Relaxed point defects in ZnCdTe2 (R3m)

Each is one defect in a periodic cell, named by the atoms that it adds and removes. Nearby atoms may have rearranged, and its site needn't be the most stable one. Unless it was free, the lattice is the bulk crystal's, which may come from another functional.

One interstitial H atom (Cd12HTe24Zn12, charge +1), loosely relaxed in r2SCAN:
49
Lattice="-8.9412 2.5811 -7.3597 -2.2353 -9.0339 -7.3597 -11.1766 1.2906 7.3597" pbc="T T T"
Te -11.163 -6.443 -12.029
Cd -11.23 -3.868 -10.962
Te -4.482 -7.741 -8.128
Te -15.627 -3.863 -8.138
Te -11.175 -3.883 -8.139
Te -6.699 -3.87 -8.143
Te -8.964 -0.064 -8.126
Zn -17.724 -5.262 -7.272
Zn -13.402 -5.16 -7.325
Zn -8.932 -5.153 -7.338
Zn -4.502 -5.175 -7.298
Zn -15.626 -1.3 -7.307
Zn -11.222 -1.321 -7.339
Zn -6.707 -1.312 -7.309
Zn -9.094 2.456 -7.279
Te -17.88 -5.162 -4.661
Te -8.919 -5.152 -4.689
Te -13.43 -5.139 -4.676
Te -4.484 -5.137 -4.673
Te -15.629 -1.281 -4.678
Te -11.17 -1.253 -4.694
Te -6.701 -1.29 -4.677
Te -13.397 2.589 -4.68
Te -20.115 -1.306 -4.644
Cd -11.18 -6.474 -3.792
Cd -8.965 -2.57 -3.652
Cd -15.648 -6.457 -3.589
Cd -6.706 -6.462 -3.603
Cd -17.84 -2.582 -3.607
Cd -13.379 -2.557 -3.628
Cd -4.472 -2.565 -3.593
Cd -15.623 1.297 -3.613
Cd -11.172 1.313 -3.585
Cd -6.709 1.276 -3.602
Te -11.166 -6.884 -0.912
Te -4.48 -2.574 -0.775
Te -13.466 -2.523 -0.79
Te -8.882 -2.527 -0.813
Te -15.646 1.258 -0.785
Te -11.17 1.303 -0.763
Te -6.686 1.312 -0.779
H -11.217 -5.278 -0.355
Zn -8.914 0.047 0.007
Zn -4.482 -0.004 0.039
Zn -13.405 0.043 0.051
Zn -11.17 -3.231 0.219
Te -8.941 -0.056 2.652
Te -13.407 0.008 2.689
Cd -11.195 -1.286 3.777

One interstitial H atom (Cd25HTe50Zn25, charge -1), loosely relaxed in r2SCAN:
101
Lattice="-11.1766 -6.4528 7.3597 0 12.9056 7.3597 -11.1766 6.4528 -7.3597" pbc="T T T"
Zn -11.166 6.461 -7.329
Te -11.16 6.457 -4.681
Cd -13.401 5.164 -3.612
Cd -8.921 5.158 -3.611
Cd -11.168 9.039 -3.602
Te -20.118 1.295 -0.79
Te -15.65 1.301 -0.766
Te -11.173 1.276 -0.767
Te -6.685 1.302 -0.768
Te -2.214 1.3 -0.782
Te -17.878 5.161 -0.783
Te -13.403 5.157 -0.789
Te -8.936 5.152 -0.787
Te -4.461 5.162 -0.785
Te -15.645 9.041 -0.786
Te -11.176 9.038 -0.781
Te -6.704 9.036 -0.788
Te -13.418 12.914 -0.785
Te -8.933 12.912 -0.787
Te -11.171 16.783 -0.785
Zn -17.891 0.005 0.029
Zn -4.447 0.008 0.034
Zn -20.12 3.865 0.026
Zn -15.644 3.877 0.026
Zn -11.172 3.851 0.037
Zn -6.689 3.877 0.032
Zn -2.219 3.871 0.031
Zn -17.871 7.735 0.026
Zn -13.413 7.736 0.017
Zn -8.939 7.735 0.015
Zn -4.475 7.736 0.026
Zn -15.661 11.626 0.041
Zn -11.176 11.629 0.015
Zn -6.694 11.62 0.041
Zn -13.397 15.497 0.038
Zn -8.946 15.494 0.034
Zn -13.428 0.015 0.074
Zn -8.912 0.018 0.069
Te -13.433 7.732 2.648
Te -8.916 7.726 2.645
Te -11.181 11.647 2.644
Te -17.862 0.003 2.674
Te -13.374 0.006 2.714
Te -8.963 0.014 2.713
Te -4.46 0.009 2.679
Te -20.11 3.878 2.674
Te -15.634 3.874 2.676
Te -11.177 3.922 2.672
Te -6.704 3.878 2.68
Te -2.224 3.886 2.679
Te -17.874 7.756 2.676
Te -4.466 7.766 2.675
Te -15.605 11.592 2.675
Te -6.756 11.585 2.675
Te -13.406 15.485 2.684
Te -8.919 15.481 2.682
Cd -11.168 -1.434 3.734
Cd -15.619 -1.3 3.736
Cd -6.712 -1.291 3.736
Cd -17.871 2.586 3.748
Cd -20.107 6.461 3.749
Cd -13.385 2.597 3.764
Cd -8.962 2.607 3.763
Cd -4.464 2.592 3.751
Cd -15.649 6.453 3.767
Cd -11.177 6.521 3.799
Cd -6.691 6.46 3.763
Cd -2.232 6.473 3.751
Cd -17.856 10.341 3.766
Cd -13.353 10.291 3.797
Cd -9.02 10.28 3.798
Cd -4.492 10.356 3.76
Cd -15.638 14.166 3.764
Cd -11.163 14.203 3.765
Cd -6.685 14.158 3.761
H -11.163 9.043 4.647
Zn -11.178 9.028 6.238
Te -11.169 -1.299 6.569
Te -13.416 2.57 6.593
Te -8.93 2.569 6.593
Te -11.178 6.336 6.62
Te -15.64 6.455 6.592
Te -6.712 6.461 6.591
Te -17.892 10.325 6.594
Te -4.448 10.331 6.592
Te -13.513 10.378 6.617
Te -8.84 10.382 6.613
Zn -11.174 1.274 7.387
Zn -13.424 5.137 7.437
Zn -8.932 5.137 7.434
Zn -15.672 9.033 7.433
Zn -6.676 9.047 7.424
Te -11.173 9.037 9.787
Te -11.166 1.306 10.033
Te -13.42 5.203 10.076
Te -8.916 5.194 10.076
Te -15.616 9.007 10.073
Te -6.706 9.013 10.071
Cd -11.168 3.898 11.095
Cd -13.264 7.83 11.104
Cd -9.06 7.824 11.095

One interstitial H atom (Cd25HTe50Zn25, atomic moments summing to 0.6 μB), relaxed in r2SCAN:
101
Lattice="-11.1766 -6.4528 7.3597 0 12.9056 7.3597 -11.1766 6.4528 -7.3597" pbc="T T T"
Zn -11.177 6.447 -7.329
Te -11.179 6.453 -4.689
Cd -13.424 5.172 -3.612
Cd -8.938 5.164 -3.615
Cd -11.183 9.033 -3.61
Te -20.123 1.279 -0.789
Te -15.669 1.317 -0.782
Te -11.181 1.286 -0.812
Te -6.685 1.321 -0.785
Te -2.23 1.281 -0.791
Te -17.875 5.126 -0.778
Te -4.482 5.129 -0.78
Te -13.41 5.168 -0.788
Te -8.949 5.166 -0.791
Te -15.651 9.027 -0.776
Te -11.18 9.027 -0.787
Te -6.714 9.015 -0.781
Te -13.417 12.899 -0.776
Te -8.942 12.899 -0.785
Te -11.178 16.773 -0.78
Zn -17.89 -0.004 0.023
Zn -4.463 0.001 0.03
Zn -13.444 0.059 0.036
Zn -8.912 0.078 0.034
Zn -20.118 3.849 0.043
Zn -11.179 3.845 -0.019
Zn -2.238 3.849 0.045
Zn -15.636 3.878 0.023
Zn -6.72 3.88 0.024
Zn -17.848 7.679 0.044
Zn -13.411 7.746 0.024
Zn -8.95 7.742 0.029
Zn -4.508 7.679 0.046
Zn -15.657 11.615 0.034
Zn -11.176 11.602 0.014
Zn -6.715 11.599 0.024
Zn -13.412 15.485 0.023
Zn -8.943 15.483 0.019
Te -11.188 3.789 2.61
Te -17.881 0.001 2.665
Te -13.423 0.01 2.678
Te -8.945 0.013 2.677
Te -4.484 0.012 2.673
Te -20.116 3.865 2.683
Te -15.647 3.877 2.67
Te -6.725 3.884 2.673
Te -2.248 3.872 2.686
Te -17.871 7.742 2.687
Te -4.499 7.738 2.69
Te -13.427 7.764 2.676
Te -8.952 7.763 2.682
Te -15.652 11.616 2.675
Te -11.182 11.613 2.655
Te -6.713 11.61 2.668
Te -13.418 15.496 2.667
Te -8.943 15.489 2.662
Cd -11.189 6.387 3.608
Cd -11.18 14.192 3.726
Cd -15.649 -1.291 3.753
Cd -6.715 -1.284 3.756
Cd -11.182 -1.236 3.805
Cd -17.874 2.576 3.754
Cd -13.429 2.579 3.772
Cd -8.942 2.583 3.768
Cd -4.492 2.591 3.758
Cd -15.644 6.445 3.771
Cd -20.11 6.45 3.752
Cd -6.731 6.451 3.773
Cd -2.253 6.457 3.759
Cd -17.894 10.334 3.75
Cd -13.408 10.346 3.772
Cd -8.954 10.347 3.77
Cd -4.475 10.331 3.753
Cd -15.644 14.196 3.754
Cd -6.719 14.186 3.751
Te -11.179 5.833 6.375
Te -11.179 -1.312 6.618
Te -13.455 2.466 6.588
Te -8.901 2.465 6.587
Te -15.642 6.44 6.593
Te -6.722 6.45 6.593
Te -17.884 10.319 6.574
Te -4.471 10.325 6.577
Te -13.465 10.422 6.589
Te -8.877 10.442 6.583
H -11.143 7.822 6.876
Zn -11.177 1.252 7.42
Zn -13.503 5.014 7.41
Zn -8.857 5.012 7.399
Zn -15.647 9.039 7.396
Zn -6.709 9.05 7.396
Zn -11.16 9.362 7.46
Te -13.414 5.171 10.037
Te -8.949 5.174 10.029
Te -15.664 9.035 10.031
Te -6.701 9.04 10.034
Te -11.181 1.291 10.059
Te -11.179 9.101 10.082
Cd -11.176 3.878 11.114
Cd -13.415 7.767 11.096
Cd -8.944 7.766 11.101
